Relaxed surfaces of Ni3InBi (Pnma)

Miller indices refer to the conventional cell with roughly a = 7.2 Å, b = 5.3 Å, c = 8.3 Å. A slab's termination, or an adsorbate's site, needn't be the most stable one. Unless it was free, the lattice is the bulk crystal's, which may come from another functional.

A (001) slab (8 Bi, 8 In and 24 Ni atoms), relaxed in RPBE:
40
Lattice="5.3478 0 0 0 7.4149 0 0 0 29.5531" pbc="T T F"
Bi 4.011 3.133 7.041
Ni 1.337 2.992 7.486
In 1.337 0.321 7.589
Ni 0.095 5.37 7.624
Ni 2.579 5.37 7.624
In 4.011 6.979 9.164
Ni 2.74 1.975 9.399
Ni 5.282 1.975 9.399
Ni 4.011 4.371 9.559
Bi 1.337 4.375 9.782
Bi 1.337 0.732 11.416
Ni 4.011 0.739 11.493
Ni 2.739 5.696 11.656
Ni 5.283 5.696 11.656
In 4.011 3.284 11.921
In 1.337 4.157 13.476
Ni 0.059 1.752 13.697
Ni 2.615 1.752 13.697
Ni 1.337 6.724 13.726
Bi 4.011 6.758 13.88
Bi 4.011 3.051 15.673
Ni 1.337 3.016 15.828
Ni 0.059 5.459 15.856
Ni 2.615 5.459 15.856
In 1.337 0.45 16.078
In 4.011 6.992 17.632
Ni 2.739 1.989 17.897
Ni 5.283 1.989 17.897
Bi 1.337 4.439 18.138
Ni 4.011 4.446 18.061
Bi 1.337 0.667 19.771
Ni 4.011 0.664 19.994
Ni 2.74 5.682 20.154
Ni 5.282 5.682 20.154
In 4.011 3.272 20.389
Ni 0.095 1.663 21.929
Ni 2.579 1.663 21.929
In 1.337 4.028 21.964
Ni 1.337 6.7 22.067
Bi 4.011 6.841 22.512

A (001) slab with H added as an adsorbate (16 Bi, 1 H, 16 In and 48 Ni atoms), relaxed in RPBE with the first 40 atoms held:
81
Lattice="5.3478 7.4149 0 -5.3478 7.4149 0 0 0 29.5531" pbc="T T F"
Bi -1.337 3.133 5.791
Bi -1.337 10.548 5.791
Ni 1.337 2.992 6.236
Ni 1.337 10.407 6.236
In -4.011 7.736 6.339
In 1.337 7.736 6.339
Ni -2.769 5.37 6.374
Ni 0.095 5.37 6.374
Ni 2.579 5.37 6.374
Ni 0.095 12.785 6.374
In -1.337 6.979 7.914
In 4.011 6.979 7.914
Ni -0.066 1.975 8.149
Ni -2.608 9.389 8.149
Ni -0.066 9.389 8.149
Ni 2.74 9.389 8.149
Ni -1.337 4.371 8.309
Ni -1.337 11.786 8.309
Bi 1.337 4.375 8.532
Bi 1.337 11.789 8.532
Bi -4.011 8.147 10.166
Bi 1.337 8.147 10.166
Ni -1.337 8.154 10.243
Ni 4.011 8.154 10.243
Ni -2.609 5.696 10.406
Ni -0.065 5.696 10.406
Ni 2.739 5.696 10.406
Ni -0.065 13.111 10.406
In -1.337 3.284 10.671
In -1.337 10.699 10.671
In 1.337 4.157 12.226
In 1.337 11.572 12.226
Ni 0.059 1.752 12.447
Ni -2.733 9.167 12.447
Ni 0.059 9.167 12.447
Ni 2.615 9.167 12.447
Ni -4.011 6.724 12.476
Ni 1.337 6.724 12.476
Bi -1.337 6.758 12.63
Bi 4.011 6.758 12.63
Bi -1.338 3.047 14.423
Bi -1.336 10.462 14.423
Ni 1.337 3.01 14.575
Ni -2.732 5.456 14.608
Ni 0.055 5.458 14.608
Ni 2.619 5.458 14.608
Ni 1.337 10.43 14.585
Ni 0.058 12.871 14.608
In -4.011 7.861 14.833
In 1.337 7.864 14.832
In -1.337 6.992 16.386
In 4.011 6.992 16.386
Ni -0.065 1.991 16.651
Ni -2.609 9.406 16.651
Ni -0.067 9.412 16.652
Ni 2.74 9.412 16.652
Ni -1.339 4.439 16.826
Ni -1.334 11.854 16.826
Bi 1.337 4.438 16.876
Bi 1.337 11.868 16.897
Bi -4.011 8.074 18.514
Bi 1.337 8.096 18.522
Ni -1.347 8.091 18.749
Ni 4.021 8.091 18.749
Ni -2.615 5.695 18.929
Ni -0.067 5.695 18.865
Ni 2.741 5.695 18.865
Ni -0.058 13.11 18.929
In -1.331 3.281 19.167
In -1.342 10.696 19.167
Ni 0.078 1.652 20.721
In 1.337 4.04 20.662
Ni -2.752 9.067 20.721
Ni 0.093 9.079 20.691
Ni 2.581 9.079 20.691
In 1.337 11.457 20.722
Ni 1.337 6.707 20.79
Ni -4.011 6.741 20.876
Bi -1.3 6.791 21.243
Bi 3.974 6.791 21.243
H -4.011 8.342 21.609

A (001) slab with H added as an adsorbate (16 Bi, 1 H, 16 In and 48 Ni atoms), relaxed in RPBE with the first 40 atoms held:
81
Lattice="5.3478 7.4149 0 -5.3478 7.4149 0 0 0 29.5531" pbc="T T F"
Bi -1.337 3.133 5.791
Bi -1.337 10.548 5.791
Ni 1.337 2.992 6.236
Ni 1.337 10.407 6.236
In -4.011 7.736 6.339
In 1.337 7.736 6.339
Ni -2.769 5.37 6.374
Ni 0.095 5.37 6.374
Ni 2.579 5.37 6.374
Ni 0.095 12.785 6.374
In -1.337 6.979 7.914
In 4.011 6.979 7.914
Ni -0.066 1.975 8.149
Ni -2.608 9.389 8.149
Ni -0.066 9.389 8.149
Ni 2.74 9.389 8.149
Ni -1.337 4.371 8.309
Ni -1.337 11.786 8.309
Bi 1.337 4.375 8.532
Bi 1.337 11.789 8.532
Bi -4.011 8.147 10.166
Bi 1.337 8.147 10.166
Ni -1.337 8.154 10.243
Ni 4.011 8.154 10.243
Ni -2.609 5.696 10.406
Ni -0.065 5.696 10.406
Ni 2.739 5.696 10.406
Ni -0.065 13.111 10.406
In -1.337 3.284 10.671
In -1.337 10.699 10.671
In 1.337 4.157 12.226
In 1.337 11.572 12.226
Ni 0.059 1.752 12.447
Ni -2.733 9.167 12.447
Ni 0.059 9.167 12.447
Ni 2.615 9.167 12.447
Ni -4.011 6.724 12.476
Ni 1.337 6.724 12.476
Bi -1.337 6.758 12.63
Bi 4.011 6.758 12.63
Bi -1.337 3.042 14.434
Bi -1.337 10.448 14.422
Ni 1.34 3.012 14.583
Ni -2.733 5.455 14.604
Ni 0.059 5.455 14.604
Ni 2.617 5.461 14.608
Ni 1.334 10.427 14.583
Ni 0.057 12.876 14.608
In -4.014 7.864 14.831
In 1.34 7.864 14.831
In -1.337 6.985 16.374
In 4.011 7.015 16.388
Ni -0.058 1.997 16.668
Ni -2.61 9.401 16.66
Ni -0.063 9.401 16.66
Ni 2.732 9.412 16.668
Ni -1.337 4.438 16.832
Ni -1.337 11.89 16.767
Bi 1.334 4.448 16.886
Bi 1.34 11.863 16.886
Bi -3.995 8.092 18.561
Bi 1.321 8.092 18.561
Ni -1.337 8.03 18.741
Ni 4.011 8.071 18.761
Ni -2.608 5.662 18.904
Ni -0.066 5.662 18.904
Ni 2.746 5.672 18.909
Ni -0.072 13.087 18.909
In -1.337 10.661 19.058
In -1.337 3.257 19.172
Ni 0.149 1.667 20.694
In 1.366 4.038 20.742
Ni 2.525 9.082 20.694
In 1.308 11.453 20.742
Ni -3.999 6.699 20.814
Ni 1.325 6.699 20.814
Ni -2.673 9.121 20.798
Ni -0.001 9.121 20.798
Bi -1.337 6.743 21.259
Bi 4.011 6.858 21.264
H -1.337 9.67 21.552

A (001) slab with Cl added as an adsorbate (16 Bi, 1 Cl, 16 In and 48 Ni atoms), relaxed in RPBE with the first 40 atoms held:
81
Lattice="5.3478 7.4149 0 -5.3478 7.4149 0 0 0 29.5531" pbc="T T F"
Bi -1.337 3.133 5.791
Bi -1.337 10.548 5.791
Ni 1.337 2.992 6.236
Ni 1.337 10.407 6.236
In -4.011 7.736 6.339
In 1.337 7.736 6.339
Ni -2.769 5.37 6.374
Ni 0.095 5.37 6.374
Ni 2.579 5.37 6.374
Ni 0.095 12.785 6.374
In -1.337 6.979 7.914
In 4.011 6.979 7.914
Ni -0.066 1.975 8.149
Ni -2.608 9.389 8.149
Ni -0.066 9.389 8.149
Ni 2.74 9.389 8.149
Ni -1.337 4.371 8.309
Ni -1.337 11.786 8.309
Bi 1.337 4.375 8.532
Bi 1.337 11.789 8.532
Bi -4.011 8.147 10.166
Bi 1.337 8.147 10.166
Ni -1.337 8.154 10.243
Ni 4.011 8.154 10.243
Ni -2.609 5.696 10.406
Ni -0.065 5.696 10.406
Ni 2.739 5.696 10.406
Ni -0.065 13.111 10.406
In -1.337 3.284 10.671
In -1.337 10.699 10.671
In 1.337 4.157 12.226
In 1.337 11.572 12.226
Ni 0.059 1.752 12.447
Ni -2.733 9.167 12.447
Ni 0.059 9.167 12.447
Ni 2.615 9.167 12.447
Ni -4.011 6.724 12.476
Ni 1.337 6.724 12.476
Bi -1.337 6.758 12.63
Bi 4.011 6.758 12.63
Bi -1.337 3.046 14.419
Bi -1.337 10.461 14.419
Ni 1.337 2.999 14.561
Ni -2.729 5.456 14.608
Ni 0.051 5.462 14.607
Ni 2.623 5.462 14.607
Ni 1.337 10.44 14.588
Ni 0.055 12.871 14.608
In -4.011 7.853 14.843
In 1.337 7.869 14.827
In -1.343 6.994 16.394
In 4.017 6.994 16.394
Ni -0.075 9.419 16.642
Ni 2.749 9.419 16.642
Ni -0.057 1.981 16.659
Ni -2.617 9.396 16.659
Ni -1.349 4.435 16.813
Bi 1.337 4.425 16.849
Ni -1.325 11.85 16.813
Bi 1.337 11.874 16.898
Bi 1.337 8.112 18.493
Bi -4.011 8.119 18.604
Ni -0.082 5.703 18.798
Ni 2.755 5.703 18.798
Ni -1.358 8.1 18.761
Ni 4.032 8.1 18.761
Ni -2.64 5.693 18.962
Ni -0.034 13.108 18.962
In -1.351 3.283 19.151
In -1.323 10.698 19.151
In 1.337 4.083 20.573
Ni 1.337 6.723 20.737
Ni 0.09 9.057 20.691
Ni 2.584 9.057 20.691
Ni 0.021 1.702 20.779
Ni -2.695 9.117 20.779
In 1.337 11.424 20.757
Ni -4.011 6.675 20.957
Bi -1.263 6.728 21.195
Bi 3.937 6.728 21.195
Cl -4.011 8.434 22.579
